Relaxed structures: P6/mmm YSi2(10-11) on Pm-3m YbPd(110)

3 cells of YSi2(10-11) on 4 of YbPd(110), with [2-1-1-3] along [1-11]; the film is strained by +4.2% and −3.8% in the plane and +0.6% along its normal. The learned potential PET-MAD placed the film on the substrate, for up to three pairs of terminations. DFT then relaxed up to 6 Å on each side of the interface, with the rest of the substrate held and the rest of the film rigid, and the same atoms of each slab alone.

The interface (20 Pd, 30 Si, 15 Y and 20 Yb atoms), relaxed in r2SCAN+rVV10:
85
Lattice="3.3899 4.794 0 -10.1695 4.794 0 0 0 38.4" pbc="T T F"
Yb -0.002 0.001 7.133
Yb -6.781 4.795 7.133
Yb -3.392 4.795 7.133
Yb -0.002 4.795 7.133
Pd -1.698 2.396 7.576
Pd 1.692 2.396 7.576
Pd -5.088 7.19 7.576
Pd -1.698 7.19 7.576
Pd -8.476 4.796 9.662
Pd -5.086 4.796 9.662
Pd -1.696 4.796 9.662
Pd 1.693 4.796 9.662
Yb -3.39 2.399 9.87
Yb 0 2.399 9.87
Yb -6.78 7.193 9.87
Yb -3.39 7.193 9.87
Yb 0 0 12.332
Pd -5.085 2.397 12.332
Pd -1.695 2.397 12.332
Pd 1.695 2.397 12.332
Yb -6.78 4.794 12.332
Yb -3.39 4.794 12.332
Yb 0 4.794 12.332
Pd -5.085 7.191 12.332
Pd -8.461 4.795 14.695
Pd -5.13 4.796 14.732
Yb -3.402 2.368 14.818
Pd -1.679 4.748 14.835
Pd 1.676 4.855 14.765
Yb -6.771 7.214 14.831
Yb 0.062 2.443 14.865
Yb -3.373 7.17 14.897
Yb -3.564 4.688 17.147
Yb 3.36 4.782 17.124
Yb -6.918 4.861 17.19
Pd -1.634 2.518 17.339
Yb -0.035 4.899 17.439
Pd -5.036 7.117 17.55
Pd 1.56 2.409 17.827
Pd -2.108 7.194 18.041
Si -3.276 2.523 19.188
Si 2.156 4.086 19.629
Si -5.504 5.742 19.587
Si -7.678 6.552 20
Y -0.475 2.18 20.17
Y -5.001 8.502 20.234
Si -5.264 3.5 20.275
Y -2.702 5.346 20.327
Si 0.286 5.24 20.466
Si -8.654 5.945 22.19
Si -0.844 4.265 22.332
Si -3.058 7.534 22.268
Y -3.493 2.414 22.765
Y 2.141 4.024 22.752
Y -5.742 5.607 22.759
Si -5.003 8.561 23.143
Si -0.424 2.117 23.166
Si -2.714 5.389 23.206
Si -1.751 1.234 24.953
Si -4.011 4.43 24.953
Si -6.271 7.626 24.953
Y -0.983 4.174 25.398
Y -8.893 5.772 25.398
Y -3.243 7.37 25.398
Si -3.604 2.32 25.846
Si 2.046 3.918 25.846
Si -5.864 5.516 25.846
Si 0.711 2.977 27.578
Si -7.198 4.575 27.578
Si -1.548 6.172 27.578
Y -1.916 1.12 28.044
Y -4.176 4.316 28.044
Y -6.435 7.512 28.044
Si -1.215 4.012 28.453
Si -9.125 5.61 28.453
Si -3.475 7.207 28.453
Si -0.007 0.074 30.487
Y 0.758 3.011 30.496
Si -2.267 3.27 30.487
Y -7.151 4.609 30.496
Y -1.502 6.207 30.496
Si -4.527 6.466 30.487
Si -2.038 1.036 31.203
Si -4.298 4.232 31.203
Si -6.558 7.428 31.203

The strained slab of P6/mmm YSi2(10-11) alone (30 Si and 15 Y atoms), relaxed in r2SCAN+rVV10:
45
Lattice="3.3899 4.794 0 -10.1695 4.794 0 0 0 25.6" pbc="T T F"
Si -3.393 2.498 6.97
Si 2.257 4.096 6.97
Si -5.653 5.693 6.97
Si -5.441 3.448 7.609
Si 0.209 5.046 7.609
Si -7.701 6.644 7.61
Y -0.511 2.146 7.657
Y -2.771 5.342 7.657
Y -5.031 8.537 7.657
Si -0.806 4.338 9.707
Si -8.716 5.936 9.707
Si -3.066 7.534 9.706
Y -3.512 2.426 10.14
Y 2.137 4.024 10.14
Y -5.772 5.622 10.14
Si -0.493 2.162 10.55
Si -2.753 5.358 10.55
Si -5.013 8.554 10.55
Si -1.768 1.251 12.35
Si -4.027 4.447 12.35
Si -6.287 7.643 12.35
Y -0.999 4.19 12.794
Y -8.909 5.788 12.794
Y -3.259 7.386 12.794
Si -3.621 2.336 13.242
Si 2.029 3.934 13.242
Si -5.881 5.532 13.242
Si 0.695 2.993 14.974
Si -7.215 4.591 14.974
Si -1.565 6.189 14.974
Y -1.932 1.136 15.441
Y -4.192 4.332 15.441
Y -6.452 7.528 15.441
Si -1.232 4.028 15.85
Si -9.141 5.626 15.85
Si -3.492 7.224 15.85
Si -0.024 0.091 17.884
Y 0.742 3.028 17.893
Si -2.283 3.287 17.884
Y -7.168 4.626 17.893
Y -1.518 6.224 17.893
Si -4.543 6.483 17.884
Si -2.055 1.052 18.6
Si -4.315 4.248 18.6
Si -6.574 7.444 18.6
